Relaxed point defects in TiSi2O6 (C2)

Each is one defect in a periodic cell, named by the atoms that it adds and removes. Nearby atoms may have rearranged, and its site needn't be the most stable one. Unless it was free, the lattice is the bulk crystal's, which may come from another functional.

Si in place of one O atom (O47Si17Ti8, charge +7, atomic moments summing to 0.9 μB), loosely relaxed in r2SCAN:
72
Lattice="9.2713 0 -5.5276 9.3436 0 5.7375 -0.0361 -9.8225 -5.6325" pbc="T T T"
O 7.261 -9.473 -8.832
O 6.985 -7.033 -8.099
O 11.693 -9.51 -7.669
Si 6.945 -8.575 -7.536
Si 11.729 -6.174 -7.266
O 14.207 -8.887 -7.241
O 5.517 -8.969 -6.86
O 10.296 -6.731 -6.795
O 8.091 -8.74 -6.41
O 7.87 -3.736 -6.235
O 12.797 -6.091 -6.031
Ti 9.315 -7.66 -5.594
Ti 4.48 -5.251 -5.623
Ti 14.078 -5.066 -5.355
Ti 9.265 -2.879 -5.418
O 15.844 -6.114 -4.883
O 5.726 -6.089 -4.653
O 10.421 -8.665 -4.604
O 10.598 -3.856 -4.617
O 8.389 -6.533 -4.481
O 3.764 -4.045 -4.537
O 4.108 -9.15 -4.28
O 8.473 -1.756 -4.256
O 13.005 -9.065 -4.243
O 13.265 -4.027 -4.17
Si 7.083 -5.953 -3.787
Si 7.075 -1.159 -3.731
Si 11.799 -3.617 -3.565
Si 11.603 -8.658 -3.516
Si 16.774 -5.994 -3.458
O 7.091 -9.556 -3.189
O 7.329 -4.548 -3.064
O 16.709 -4.49 -2.98
O 11.859 -2.11 -3.012
Si 3.58 -8.667 -2.856
O 3.165 -7.114 -2.878
O 11.706 -7.166 -2.83
O 6.522 -2.068 -2.499
O 6.814 -6.966 -2.392
O 2.221 -4.734 -2.446
O 11.234 -9.607 -2.272
O 15.823 -2.173 -2.253
O 11.539 -4.573 -2.245
Si 6.525 -8.605 -2.084
Si 6.828 -3.518 -1.902
Si 2.149 -1.304 -1.905
Si 11.227 -6.064 -1.836
Si 16.114 -3.661 -1.675
Si 11.614 -1.266 -1.67
O 14.719 -4.395 -1.16
O 5.513 -4.161 -1.189
O 9.651 -6.072 -1.116
O 0.88 -1.858 -1.093
O 3.498 -1.297 -0.983
O 10.211 -1.626 -0.94
O 8.026 -3.559 -0.761
O 7.417 -8.468 -0.669
Ti 7.793 -6.751 -0.651
O 12.81 -1.515 -0.562
O 11.772 -6.128 -0.175
Ti 4.756 -0.332 -0.048
Ti 13.848 -0.259 0.14
Ti 9.258 -2.625 0.161
Si 10.262 -5.683 0.439
O 5.984 -1.401 0.729
O 15.298 -1.041 0.811
O 10.467 -4.136 0.964
O 8.956 -6.345 1.2
O 8.502 -1.732 1.478
Si 7.013 -1.308 1.984
Si 11.801 -3.729 2.083
O 11.664 -2.198 2.462

Si in place of one O atom (O47Si17Ti8, charge -1, atomic moments summing to 0.4 μB), loosely relaxed in r2SCAN:
72
Lattice="9.2713 0 -5.5276 9.3436 0 5.7375 -0.0361 -9.8225 -5.6325" pbc="T T T"
O 7.231 -9.469 -8.667
O 6.628 -7.027 -7.962
O 11.229 -9.464 -7.93
Si 6.849 -8.523 -7.401
Si 11.53 -5.83 -7.37
O 10.104 -6.422 -6.806
O 5.5 -9.056 -6.687
O 14.768 -8.965 -6.706
O 8.088 -3.629 -6.396
O 8.075 -8.527 -6.341
O 12.543 -5.923 -6.068
Ti 9.369 -7.518 -5.568
Ti 9.323 -2.628 -5.543
Ti 4.578 -5.162 -5.412
Ti 13.913 -5.035 -5.351
O 6.13 -6.018 -4.888
O 1.025 -8.814 -4.779
O 10.614 -8.573 -4.763
O 10.572 -3.638 -4.709
O 3.534 -9.685 -4.554
O 15.116 -6.13 -4.556
O 3.809 -3.847 -4.357
O 8.63 -6.51 -4.254
O 8.464 -1.647 -4.282
O 13.177 -8.934 -4.247
O 13.142 -3.971 -4.099
Si 2.373 -8.767 -3.832
Si 7.19 -6.026 -3.686
Si 11.762 -8.458 -3.622
Si 3.307 -6.741 -3.636
Si 7.087 -1.151 -3.598
Si 16.333 -6.081 -3.485
Si 11.68 -3.58 -3.526
O 7.123 -9.502 -3.201
O 11.857 -6.929 -3.122
O 7.31 -4.536 -3.058
O 11.788 -2.086 -2.952
O 16.507 -4.565 -2.939
O 6.721 -7.012 -2.482
O 11.404 -9.363 -2.321
O 11.202 -4.543 -2.317
O 2.062 -4.236 -2.266
O 6.7 -2.095 -2.334
O 15.96 -2.097 -2.218
Si 6.86 -8.523 -1.933
Si 11.543 -6.04 -1.802
Si 6.874 -3.617 -1.802
Si 16.143 -3.616 -1.66
Si 11.473 -1.126 -1.697
O 0.89 -1.509 -1.167
O 3.561 -1.436 -1.211
O 5.485 -4.098 -1.136
O 10.256 -6.616 -1.01
O 10.129 -1.626 -0.955
O 8.085 -8.596 -0.874
O 12.856 -6.022 -0.883
O 14.804 -4.052 -0.911
O 8.046 -3.683 -0.682
O 12.715 -1.155 -0.654
Ti 4.696 -0.539 -0.107
Ti 9.287 -7.652 0.11
Ti 9.32 -2.754 0.198
Ti 14.001 -0.189 0.166
O 5.973 -1.452 0.824
O 10.531 -3.871 0.959
O 15.244 -1.181 1.036
O 8.41 -6.598 1.308
O 8.519 -1.721 1.446
Si 11.711 -3.523 2.031
Si 7.076 -1.239 1.996
O 11.606 -1.923 2.308
Si 11.54 -1.11 3.707
